Relaxed crystal structures

Ba3In2O6 (I4/mmm), relaxed in r2SCANh:
{"group": "I4/mmm", "cell": {"a": 4.189, "c": 21.632}, "sites": [["Ba", "2a", 0, 0, 0], ["Ba", "4e", 0, 0, 0.1831], ["In", "4e", 0, 0, 0.3976], ["O", "4e", 0, 0, 0.3018], ["O", "8g", 0, 0.5, 0.084]]}
